Relaxed structures from a DFT study of a regular Hf-O bond near the interface of amorphous HfO2 on amorphous InGaZnO4

They can include metastable forms and reference structures, such as a clean host or a free molecule. Learned potentials proposed many of the starting structures, and made any amorphous part.

A reaction's end (Ga20H2Hf40In20O160Zn20), relaxed in HSE06:
262
Lattice="11 0 0 0 11 0 0 0 26.3517" pbc="T T T"
O 7.945 1.09 0.046
H 8.179 7.112 0.061
O 6.031 8.469 0.175
In 1.697 9.345 0.256
O 4.354 5.753 0.427
O 5.177 0.143 0.505
H 8.448 7.529 0.643
Ga 0.79 4.343 0.699
O 3.405 8.293 0.653
In 9.632 2.07 0.943
O 10.325 5.64 0.874
Zn 5.18 2.064 1.032
O 0.109 7.994 1.133
O 7.736 9.795 1.479
O 7.169 5.441 1.698
Zn 6.876 7.5 1.758
In 4.791 9.59 1.792
In 1.876 1.04 1.927
O 0.722 10.306 1.869
Zn 7.247 0.606 2.009
O 0.687 2.813 1.959
O 1.795 5.364 1.958
In 9.71 9.521 1.957
O 3.607 2.166 2.238
In 3.593 6.62 2.18
Ga 8.975 5.536 2.28
O 6.583 2.428 2.386
Ga 0.607 6.766 2.46
O 8.703 7.471 2.547
O 9.232 0.883 2.705
O 9.209 3.685 2.659
O 5.266 7.789 2.842
O 3.179 10.446 2.842
Zn 2.935 3.814 2.896
Zn 6.179 4.227 2.946
O 1.948 7.831 3.088
O 5.858 10.844 3.372
O 4.479 4.922 3.466
Ga 1.598 9.615 3.599
Zn 4.232 0.927 3.718
O 10.461 5.914 3.651
Zn 8.119 2.445 3.829
In 0.078 3.841 3.79
O 10.334 9.305 3.993
O 1.21 0.613 4.115
In 10.184 0.393 4.633
O 1.968 4.007 4.575
O 7.603 5.995 4.596
In 9.075 7.612 4.62
In 5.736 7.188 4.797
Ga 6.817 10.386 4.845
O 6.755 3.27 5.041
O 3.627 6.828 4.987
O 7.233 8.655 5.037
O 10.21 2.635 5.21
O 8.159 0.66 5.255
O 3.729 1.701 5.406
O 2.046 9.427 5.445
In 3.589 4.83 5.565
Ga 7.213 4.801 5.928
In 2.011 0.619 6.1
Zn 5.422 2.15 6.074
Ga 2.972 8.019 6.165
O 5.947 0.088 6.324
O 5.584 5.587 6.342
O 9.895 7.511 6.523
O 10.953 10.75 6.522
O 4.731 8.463 6.733
Zn 0.369 8.805 6.794
Ga 10.629 3.049 6.955
Ga 7.729 0.968 7.098
O 0.045 4.763 7.447
O 8.303 4.887 7.418
O 1.793 7.439 7.425
Ga 4.861 10.14 7.471
O 0.994 1.923 7.607
O 3.247 4.498 7.582
Ga 9.731 6.081 7.619
O 6.467 2.238 7.709
Zn 5.533 6.958 7.746
O 3.12 10.7 7.705
O 9.186 2.165 7.775
Zn 1.714 5.613 8.118
O 8.443 10.594 8.091
In 10.38 0.39 8.453
O 7.173 7.277 8.697
In 7.789 3.452 8.937
O 0.574 9.541 8.854
O 5.739 10.403 9.032
Zn 2.03 2.264 9.158
Ga 4.186 4.531 9.259
O 4.489 6.429 9.268
O 10.231 6.666 9.349
In 7.541 9.187 9.268
Ga 2.359 9.99 9.263
Zn 5.496 1.38 9.445
O 3.933 2.678 9.545
O 6.093 4.479 9.996
O 3.621 8.9 10.011
O 2.385 5.393 10.116
Ga 10.88 8.328 10.077
O 2.149 0.467 10.278
O 7.165 1.954 10.289
O 10.078 0.92 10.409
Ga 3.143 7.132 10.549
O 9 3.961 10.606
In 6.313 6.59 10.554
O 9.255 9.021 10.601
Ga 9.611 5.684 10.799
O 1.352 2.747 10.942
O 1.381 7.9 11.063
O 6.464 8.764 11.078
Ga 4.902 9.83 11.106
O 5.03 0.657 11.293
In 8.312 0.667 11.37
Zn 0.646 0.627 11.552
In 3.384 1.838 11.563
Ga 1.701 4.397 11.633
O 8.159 6.431 11.616
Zn 6.759 3.348 11.697
O 10.996 5.2 11.898
O 4.534 6.731 11.869
O 3.49 3.91 12.136
In 9.855 3.231 12.457
In 8.58 8.453 12.543
O 0.286 9.954 12.545
O 4.235 9.415 12.79
O 7.935 2.171 12.885
Ga 4.45 5.223 12.883
Ga 1.054 8.333 12.947
O 8.045 10.504 13.004
O 6.169 4.524 13.134
O 10.79 1.577 13.192
O 2.65 1.026 13.315
O 10.389 7.489 13.326
O 2.014 6.712 13.43
Zn 5.535 8.279 13.504
O 1.188 3.927 13.584
Zn 7.745 5.796 13.688
O 7.233 7.639 13.832
O 9.399 4.612 13.96
Zn 10.319 10.728 13.955
Hf 0.235 5.735 14.1
Zn 3.274 10.334 14.147
Hf 1.45 2.136 14.46
Hf 7.431 0.966 14.617
O 4.26 5.527 14.707
O 1.851 8.867 14.726
O 5.666 2.26 15.078
Hf 2.994 7.158 15.251
O 4.724 8.221 15.331
Hf 5.666 4.239 15.394
O 8.983 10.884 15.36
O 0.687 0.32 15.494
O 7.349 5.184 15.616
O 8.458 2.354 15.691
O 6.104 10.836 15.724
O 2.898 2.625 15.844
O 1.659 5.683 15.797
O 0.121 2.788 15.927
O 10.213 6.02 15.878
Hf 9.193 4.276 16.148
O 3.358 10.749 16.053
Hf 10.016 1.157 16.546
Hf 4.542 1.264 16.533
Hf 1.329 9.749 16.713
Hf 5.861 9.041 16.78
O 7.529 8.035 16.926
O 2.412 7.87 17.124
O 10.817 8.267 17.106
O 5.416 4.293 17.333
Hf 0.604 6.416 17.405
Hf 1.781 3.355 17.476
O 10.897 4.348 17.625
O 10.513 10.612 17.784
O 8.315 4.624 17.891
O 5.111 7.423 17.912
O 5.877 1.481 18.044
Hf 9.06 8.755 18.12
Hf 6.757 6.111 18.151
O 9.339 1.952 18.273
O 3.493 2.283 18.258
O 2.273 10.277 18.352
O 2.113 5.155 18.529
O 5.12 9.938 18.512
O 7.974 10.397 18.532
O 1.046 2.011 18.675
Hf 3.56 8.519 19.011
Hf 5.248 3.218 19.161
Hf 9.838 3.73 19.248
O 8.139 7.198 19.196
O 10.607 6.174 19.28
Hf 9.708 0.386 19.63
Hf 6.339 0.264 19.737
Hf 2.58 0.854 19.692
O 5.825 5.311 19.685
O 1.689 7.787 19.69
O 10.014 9.04 19.929
O 6.861 2.517 20.189
Hf 1.383 5.779 20.339
O 4.583 1.277 20.373
O 8.587 4.744 20.385
O 0.56 0.182 20.606
O 4.275 7.608 20.65
O 3.026 9.939 20.614
O 9.73 2.183 20.719
O 0.393 4.063 20.702
O 4.187 3.824 20.79
O 8.134 0.148 20.903
Hf 9.274 6.606 20.862
Hf 0.81 9.133 21.029
O 2.296 2.019 21.389
O 6.02 9.909 21.438
Hf 4.669 5.721 21.566
Hf 7.615 3.57 21.749
O 0.163 7.018 21.727
Hf 0.397 2.257 21.86
O 2.556 5.911 21.949
O 8 7.801 21.86
Hf 4.21 9.234 22.247
Hf 4.159 2.345 22.327
O 6.498 5.196 22.257
Hf 7.922 9.754 22.368
O 10.112 9.551 22.547
O 2.104 8.681 22.587
O 8.934 5.433 22.67
O 4.074 0.245 22.849
O 6.215 2.454 22.893
O 5.1 7.37 23.06
O 8.82 2.801 23.207
O 4.162 4.288 23.219
O 0.624 0.831 23.431
Hf 1.575 6.944 23.411
O 0.459 3.402 23.513
Hf 7.239 6.695 23.481
O 8.523 0.1 23.976
O 7.216 8.749 24.094
O 3.261 2.124 24.312
Hf 9.685 4.429 24.293
Hf 10.424 10.416 24.336
Hf 7.404 1.964 24.52
O 4.013 9.282 24.485
O 6.144 0.33 24.612
O 0.176 5.986 24.576
O 2.998 6.359 24.673
Hf 4.145 0.252 24.881
O 5.976 5.939 24.94
O 8.658 6.309 24.936
O 0.665 8.625 24.884
Hf 1.198 2.074 24.979
Hf 3.926 4.377 25.178
Hf 4.62 7.449 25.313
O 8.126 3.687 25.427
O 5.465 3.159 25.823
Hf 10.211 7.3 25.77
O 9.329 9.252 25.762
Hf 7.317 10.012 25.758
O 10.831 0.784 25.903
O 10.662 3.325 25.912
O 2.191 3.712 26
O 2.398 0.369 26.133
Zn 6.731 4.732 26.288

A reaction's end (Ga20H2Hf40In20O160Zn20), relaxed in HSE06:
262
Lattice="11 0 0 0 11 0 0 0 26.3517" pbc="T T T"
O 7.929 1.14 0.047
O 6.102 8.416 0.119
In 1.685 9.318 0.215
O 5.233 0.082 0.48
O 4.333 5.793 0.456
Ga 0.88 4.288 0.749
O 3.43 8.328 0.673
In 9.645 2.076 0.943
Zn 5.229 2.035 1.013
O 0.158 7.967 1.035
O 10.52 5.638 1.079
O 7.68 9.827 1.51
O 7.194 5.403 1.671
Zn 6.941 7.466 1.685
In 9.705 9.485 1.826
In 4.834 9.583 1.829
In 1.897 1.009 1.932
O 0.736 10.28 1.852
O 0.714 2.778 1.986
O 1.879 5.289 2.046
Zn 7.282 0.616 2.089
O 3.646 2.125 2.231
In 3.6 6.613 2.237
Ga 8.986 5.501 2.299
O 6.589 2.409 2.412
Ga 0.602 6.709 2.407
O 8.764 7.437 2.356
O 9.244 0.902 2.704
O 9.24 3.674 2.671
O 5.324 7.761 2.805
Zn 2.99 3.764 2.932
Zn 6.199 4.214 2.909
O 3.195 10.417 2.853
O 1.925 7.797 3.062
O 5.858 10.828 3.412
O 4.525 4.895 3.499
Ga 1.593 9.581 3.565
Zn 4.238 0.906 3.733
O 10.463 5.934 3.71
In 0.119 3.854 3.807
Zn 8.165 2.458 3.866
O 10.305 9.284 3.909
O 1.215 0.587 4.104
O 7.647 5.975 4.533
In 9.124 7.592 4.542
In 10.189 0.355 4.595
O 2.007 3.958 4.616
In 5.775 7.178 4.765
O 3.654 6.836 4.944
Ga 6.844 10.361 4.862
O 7.28 8.627 4.994
O 6.793 3.253 5.074
O 10.217 2.634 5.2
O 8.18 0.641 5.261
O 3.748 1.662 5.425
O 2.027 9.398 5.422
In 3.623 4.841 5.564
Ga 7.25 4.812 5.904
In 2.009 0.596 6.086
Zn 5.439 2.139 6.076
Ga 2.986 8.013 6.139
O 5.98 0.064 6.345
O 5.628 5.618 6.318
O 9.899 7.502 6.494
O 10.952 10.731 6.503
O 4.739 8.461 6.722
Zn 0.377 8.782 6.774
Ga 10.638 3.036 6.946
Ga 7.737 0.961 7.1
O 0.061 4.749 7.449
O 8.315 4.893 7.413
O 1.813 7.418 7.401
Ga 4.864 10.132 7.476
O 0.997 1.904 7.606
O 3.287 4.514 7.581
Ga 9.755 6.079 7.599
O 6.469 2.225 7.724
Zn 5.535 6.961 7.746
O 3.116 10.678 7.694
O 9.192 2.161 7.773
Zn 1.732 5.602 8.109
O 8.446 10.59 8.103
In 10.39 0.375 8.437
O 7.167 7.285 8.708
O 0.578 9.52 8.843
In 7.799 3.447 8.931
O 5.725 10.394 9.051
Zn 2.028 2.253 9.162
Ga 4.195 4.53 9.271
O 4.499 6.428 9.281
O 10.232 6.654 9.345
In 7.544 9.191 9.282
Ga 2.356 9.983 9.256
Zn 5.504 1.384 9.455
O 3.932 2.681 9.55
O 6.1 4.478 10.012
O 3.615 8.891 10.009
O 2.385 5.394 10.127
Ga 10.881 8.316 10.072
O 2.151 0.46 10.274
O 7.176 1.955 10.295
O 10.098 0.904 10.396
O 8.976 3.961 10.632
In 6.317 6.594 10.56
Ga 3.141 7.13 10.559
O 9.261 9.009 10.607
Ga 9.601 5.683 10.798
O 1.363 2.748 10.95
O 1.372 7.892 11.078
O 6.466 8.771 11.097
Ga 4.898 9.84 11.09
O 5.029 0.665 11.3
In 8.339 0.686 11.374
Zn 0.65 0.619 11.558
In 3.382 1.845 11.567
Ga 1.692 4.402 11.648
O 8.159 6.436 11.627
Zn 6.791 3.379 11.698
O 10.975 5.198 11.916
O 4.537 6.732 11.888
O 3.485 3.914 12.158
In 9.847 3.258 12.502
In 8.571 8.451 12.545
O 0.283 9.957 12.568
O 4.215 9.416 12.768
O 7.93 2.182 12.898
Ga 4.461 5.216 12.896
Ga 1.035 8.328 12.959
O 8.101 10.518 13.014
O 10.768 1.577 13.191
O 6.191 4.543 13.169
O 2.632 1.029 13.313
O 1.991 6.7 13.45
O 10.373 7.487 13.362
Zn 5.508 8.255 13.463
O 1.159 3.926 13.595
Zn 7.756 5.819 13.751
O 7.217 7.651 13.841
Zn 10.261 10.735 13.943
O 9.376 4.622 14.02
Hf 0.214 5.734 14.142
Zn 3.264 10.329 14.129
Hf 1.427 2.127 14.462
Hf 7.426 0.993 14.629
O 4.252 5.518 14.72
O 1.84 8.862 14.732
O 5.659 2.279 15.076
Hf 2.982 7.146 15.255
O 4.707 8.214 15.301
Hf 5.676 4.254 15.404
O 8.964 10.91 15.39
O 0.665 0.333 15.51
O 8.437 2.381 15.717
O 7.344 5.225 15.726
O 6.084 10.847 15.699
O 2.873 2.624 15.838
O 1.64 5.678 15.828
O 0.099 2.815 15.93
O 10.199 6.021 15.933
O 3.344 10.746 16.036
Hf 9.193 4.281 16.236
Hf 4.521 1.271 16.511
Hf 10.009 1.179 16.568
Hf 5.843 9.048 16.74
Hf 1.321 9.749 16.695
O 7.534 8.093 16.91
O 2.414 7.869 17.121
O 10.819 8.276 17.13
O 5.373 4.301 17.333
Hf 1.764 3.36 17.473
Hf 0.612 6.426 17.454
O 10.89 4.348 17.665
O 10.474 10.617 17.818
O 5.112 7.42 17.887
O 5.851 1.489 18.015
O 8.321 4.639 18.016
Hf 6.75 6.117 18.139
Hf 9.05 8.781 18.115
O 3.477 2.292 18.243
O 9.355 2.034 18.277
O 2.259 10.27 18.332
O 2.11 5.158 18.549
O 5.108 9.939 18.474
O 1.051 1.967 18.63
O 7.98 10.431 18.557
Hf 3.558 8.513 18.986
Hf 5.214 3.226 19.137
O 8.13 7.202 19.173
Hf 9.843 3.844 19.345
O 10.595 6.122 19.328
Hf 9.665 0.475 19.613
Hf 6.313 0.266 19.716
Hf 2.575 0.854 19.653
O 5.865 5.287 19.691
O 1.672 7.78 19.656
O 9.976 8.87 19.977
O 6.86 2.544 20.124
O 4.574 1.302 20.348
Hf 1.385 5.773 20.375
O 0.504 0.165 20.589
O 4.268 7.6 20.619
O 3.017 9.939 20.577
O 9.745 2.223 20.708
O 0.469 4.03 20.734
O 8.736 4.856 20.694
O 4.172 3.841 20.782
O 8.104 0.222 20.9
Hf 9.267 6.824 20.9
Hf 0.821 9.131 20.995
O 2.285 1.974 21.367
O 5.975 9.957 21.379
Hf 4.658 5.735 21.572
Hf 7.483 3.587 21.701
O 0.181 7.053 21.737
O 7.845 7.884 21.829
Hf 0.4 2.204 21.865
O 2.561 5.965 21.971
Hf 4.193 9.253 22.226
Hf 4.123 2.346 22.319
O 6.502 5.26 22.271
Hf 7.885 9.833 22.369
O 2.086 8.748 22.561
O 10.018 9.558 22.56
O 4.064 0.236 22.834
O 6.166 2.464 22.861
O 5.056 7.412 23.044
O 8.763 2.9 23.104
O 8.905 5.856 23.136
O 4.134 4.287 23.207
O 0.61 0.797 23.448
Hf 1.56 7.019 23.437
O 0.504 3.358 23.512
Hf 7.13 6.827 23.522
O 8.511 0.171 24.002
O 7.114 8.915 24.054
O 3.251 2.097 24.285
Hf 9.789 4.385 24.256
Hf 10.396 10.388 24.366
Hf 7.395 2.015 24.489
O 0.187 6.024 24.534
O 3.959 9.282 24.497
O 6.108 0.42 24.6
O 2.963 6.376 24.691
O 0.618 8.627 24.846
Hf 4.128 0.251 24.867
O 5.827 5.88 24.884
Hf 1.221 2.043 25
Hf 3.973 4.407 25.176
O 8.131 3.688 25.374
Hf 4.541 7.461 25.363
O 8.065 6.986 25.516
H 9.386 5.448 25.682
O 5.481 3.162 25.819
Hf 10.12 7.155 25.82
Hf 7.284 10.139 25.785
O 10.829 0.779 25.917
O 10.71 3.33 25.935
H 7.427 7.645 25.852
O 9.305 9.305 25.863
O 2.246 3.686 26.007
O 2.404 0.375 26.137
Zn 6.792 4.786 26.223
